Relaxed structures: Mg2RhIn3

One point defect at a time was put into Mg2RhIn3: Mg-on-Rh antisite; Mg interstitial; N interstitial. The perfect cell has 24 atoms. Its lattice was held, and the atoms relaxed.

Mg2RhIn3 (Pmma), relaxed in r2SCAN:
{"group": "Pmma", "cell": {"a": 9.076, "b": 3.658, "c": 7.508}, "sites": [["In", "2f", 0.25, 0.5, 0.0926], ["In", "4j", 0.05, 0.5, 0.6852], ["Mg", "2a", 0, 0, 0], ["Mg", "2e", 0.25, 0, 0.4408], ["Rh", "2e", 0.25, 0, 0.8089]]}

Mg2RhIn3 (Pmma), relaxed in PBEsol:
{"group": "Pmma", "cell": {"a": 9.044, "b": 3.621, "c": 7.486}, "sites": [["In", "2f", 0.25, 0.5, 0.0927], ["In", "4j", 0.0493, 0.5, 0.6846], ["Mg", "2a", 0, 0, 0], ["Mg", "2e", 0.25, 0, 0.4398], ["Rh", "2e", 0.25, 0, 0.8089]]}

Mg2RhIn3 (Pmma), relaxed in r2SCAN+D3(BJ)-ATM:
{"group": "Pmma", "cell": {"a": 9.048, "b": 3.622, "c": 7.491}, "sites": [["In", "2e", 0.25, 0, 0.0947], ["In", "4i", 0.0486, 0, 0.685], ["Mg", "2b", 0, 0.5, 0], ["Mg", "2f", 0.25, 0.5, 0.4413], ["Rh", "2f", 0.25, 0.5, 0.8094]]}

A neutral Mg-on-Rh antisite in Mg2RhIn3 (Pmma), 24-atom cell, relaxed in r2SCAN:
24
Lattice="0 7.316 0 0 -3.658 -7.5077 -9.0761 0 0" pbc="T T T"
Mg -4.446 0 -7.504
Mg -0.092 0 -7.504
Mg -9.02 3.658 -7.426
Mg -4.594 3.658 -7.426
In -6.807 -1.798 -6.738
In -6.807 1.798 -6.738
Rh -2.269 0 -6.075
Rh -2.269 3.658 -6.056
In -4.078 -1.829 -5.142
In -0.46 -1.829 -5.142
In -4.078 1.829 -5.142
In -0.46 1.829 -5.142
Mg -6.807 3.658 -4.435
Mg -6.807 0 -4.137
Mg -2.269 0 -3.354
Mg -2.269 3.658 -3.293
In -8.771 1.687 -2.378
In -4.844 1.687 -2.378
In -8.771 5.629 -2.378
In -4.844 5.629 -2.378
Mg -6.807 3.658 -1.581
Rh -6.807 0 -1.412
In -2.269 1.767 -0.674
In -2.269 5.549 -0.674

A neutral Mg-on-Rh antisite in Mg2RhIn3 (Pmma), 24-atom cell, relaxed in PBEsol:
24
Lattice="0 7.2424 0 0 -3.6212 -7.4864 -9.0442 0 0" pbc="T T T"
Mg -8.991 3.621 -7.404
Mg -4.576 3.621 -7.404
In -6.783 -1.778 -6.723
In -6.783 1.778 -6.723
Rh -2.261 0 -6.061
Rh -2.261 3.621 -6.038
In -4.071 -1.808 -5.122
In -0.451 -1.808 -5.122
In -4.071 1.808 -5.122
In -0.451 1.808 -5.122
Mg -6.783 3.621 -4.422
Mg -6.783 0 -4.137
Mg -2.261 0 -3.336
Mg -2.261 3.621 -3.278
In -8.745 1.672 -2.371
In -4.821 1.672 -2.371
In -8.745 5.57 -2.371
In -4.821 5.57 -2.371
Mg -6.783 3.621 -1.587
Rh -6.783 0 -1.407
In -2.261 1.751 -0.671
In -2.261 5.491 -0.671
Mg -4.438 3.621 0
Mg -0.084 3.621 0

A neutral Mg-on-Rh antisite in Mg2RhIn3 (Pmma), 24-atom cell, relaxed in r2SCAN+D3(BJ)-ATM:
24
Lattice="0 7.2445 0 0 -3.6222 -7.4912 -9.0479 0 0" pbc="T T T"
Mg -4.435 0 -7.482
Mg -0.088 0 -7.482
Mg -8.994 3.622 -7.419
Mg -4.578 3.622 -7.419
In -6.786 -1.784 -6.71
In -6.786 1.784 -6.71
Rh -2.262 0 -6.064
Rh -2.262 3.622 -6.052
In -4.078 -1.815 -5.129
In -0.446 -1.815 -5.129
In -4.078 1.815 -5.129
In -0.446 1.815 -5.129
Mg -6.786 3.622 -4.404
Mg -6.786 0 -4.126
Mg -2.262 0 -3.351
Mg -2.262 3.622 -3.293
In -8.747 1.684 -2.376
In -4.824 1.684 -2.376
In -8.747 5.56 -2.376
In -4.824 5.56 -2.376
Mg -6.786 3.622 -1.56
Rh -6.786 0 -1.41
In -2.262 1.753 -0.689
In -2.262 5.492 -0.689

A neutral Mg interstitial in Mg2RhIn3 (Pmma), 24-atom cell, relaxed in r2SCAN:
{"group": "C2/m", "cell": {"a": 15.015, "b": 7.316, "c": 9.076, "beta": 90.0}, "sites": [["In", "8j", 0.0949, 0.2313, 0.0503], ["In", "8j", 0.1002, 0.2056, 0.4544], ["In", "8j", 0.2055, 0.2271, 0.7497], ["Mg", "2d", 0, 0.5, 0.5], ["Mg", "4i", 0.0281, 0, 0.7557], ["Mg", "4i", 0.0372, 0.5, 0.8203], ["Mg", "4i", 0.2278, 0.5, 0.5136], ["Mg", "4i", 0.2362, 0.5, 0.9973], ["Rh", "4i", 0.1387, 0.5, 0.2597], ["Rh", "4i", 0.1664, 0, 0.2426]]}

A neutral Mg interstitial in Mg2RhIn3 (Pmma), 24-atom cell, relaxed in PBEsol:
{"group": "C2/m", "cell": {"a": 14.973, "b": 7.242, "c": 9.044, "beta": 90.0}, "sites": [["In", "8j", 0.0944, 0.2323, 0.0498], ["In", "8j", 0.1001, 0.2053, 0.4547], ["In", "8j", 0.2054, 0.227, 0.7496], ["Mg", "2d", 0, 0.5, 0.5], ["Mg", "4i", 0.0285, 0, 0.7559], ["Mg", "4i", 0.0378, 0.5, 0.8162], ["Mg", "4i", 0.2279, 0.5, 0.514], ["Mg", "4i", 0.2364, 0.5, 0.9976], ["Rh", "4i", 0.1395, 0.5, 0.2596], ["Rh", "4i", 0.1664, 0, 0.2422]]}

A neutral Mg interstitial in Mg2RhIn3 (Pmma), 24-atom cell, relaxed in r2SCAN+D3(BJ)-ATM:
{"group": "C2/m", "cell": {"a": 14.982, "b": 7.244, "c": 9.048, "beta": 90.0}, "sites": [["In", "8j", 0.0946, 0.2315, 0.0492], ["In", "8j", 0.1002, 0.2054, 0.4553], ["In", "8j", 0.2045, 0.2273, 0.7499], ["Mg", "2d", 0, 0.5, 0.5], ["Mg", "4i", 0.0277, 0, 0.7557], ["Mg", "4i", 0.0373, 0.5, 0.8187], ["Mg", "4i", 0.228, 0.5, 0.5133], ["Mg", "4i", 0.2363, 0.5, 0.9976], ["Rh", "4i", 0.1391, 0.5, 0.2597], ["Rh", "4i", 0.1668, 0, 0.2425]]}

A neutral N interstitial in Mg2RhIn3 (Pmma), 24-atom cell, relaxed in r2SCAN:
{"group": "C2/m", "cell": {"a": 15.015, "b": 7.316, "c": 9.076, "beta": 90.0}, "sites": [["In", "8j", 0.0916, 0.2591, 0.0519], ["In", "8j", 0.0983, 0.2554, 0.4508], ["In", "8j", 0.2014, 0.2598, 0.7519], ["Mg", "4i", 0.0271, 0.5, 0.7296], ["Mg", "4i", 0.0323, 0, 0.7573], ["Mg", "4i", 0.2428, 0, 0.9982], ["Mg", "4i", 0.2434, 0, 0.5048], ["N", "2d", 0, 0.5, 0.5], ["Rh", "4i", 0.1494, 0, 0.2518], ["Rh", "4i", 0.163, 0.5, 0.2464]]}

A neutral N interstitial in Mg2RhIn3 (Pmma), 24-atom cell, relaxed in PBEsol:
{"group": "C2/m", "cell": {"a": 14.973, "b": 7.242, "c": 9.044, "beta": 90.0}, "sites": [["In", "8j", 0.0914, 0.258, 0.0505], ["In", "8j", 0.0978, 0.2527, 0.4517], ["In", "8j", 0.2014, 0.2575, 0.7517], ["Mg", "4i", 0.0277, 0.5, 0.7317], ["Mg", "4i", 0.0319, 0, 0.7567], ["Mg", "4i", 0.2441, 0, 0.9987], ["Mg", "4i", 0.2453, 0, 0.5034], ["N", "2d", 0, 0.5, 0.5], ["Rh", "4i", 0.1507, 0, 0.251], ["Rh", "4i", 0.1619, 0.5, 0.2468]]}

A neutral N interstitial in Mg2RhIn3 (Pmma), 24-atom cell, relaxed in r2SCAN+D3(BJ)-ATM:
{"group": "C2/m", "cell": {"a": 14.982, "b": 7.244, "c": 9.048, "beta": 90.0}, "sites": [["In", "8j", 0.0915, 0.259, 0.0503], ["In", "8j", 0.0979, 0.2537, 0.4522], ["In", "8j", 0.2004, 0.2591, 0.7519], ["Mg", "4i", 0.0267, 0.5, 0.7307], ["Mg", "4i", 0.0318, 0, 0.758], ["Mg", "4i", 0.2433, 0, 0.9983], ["Mg", "4i", 0.2443, 0, 0.5041], ["N", "2d", 0, 0.5, 0.5], ["Rh", "4i", 0.1502, 0, 0.2514], ["Rh", "4i", 0.163, 0.5, 0.2468]]}
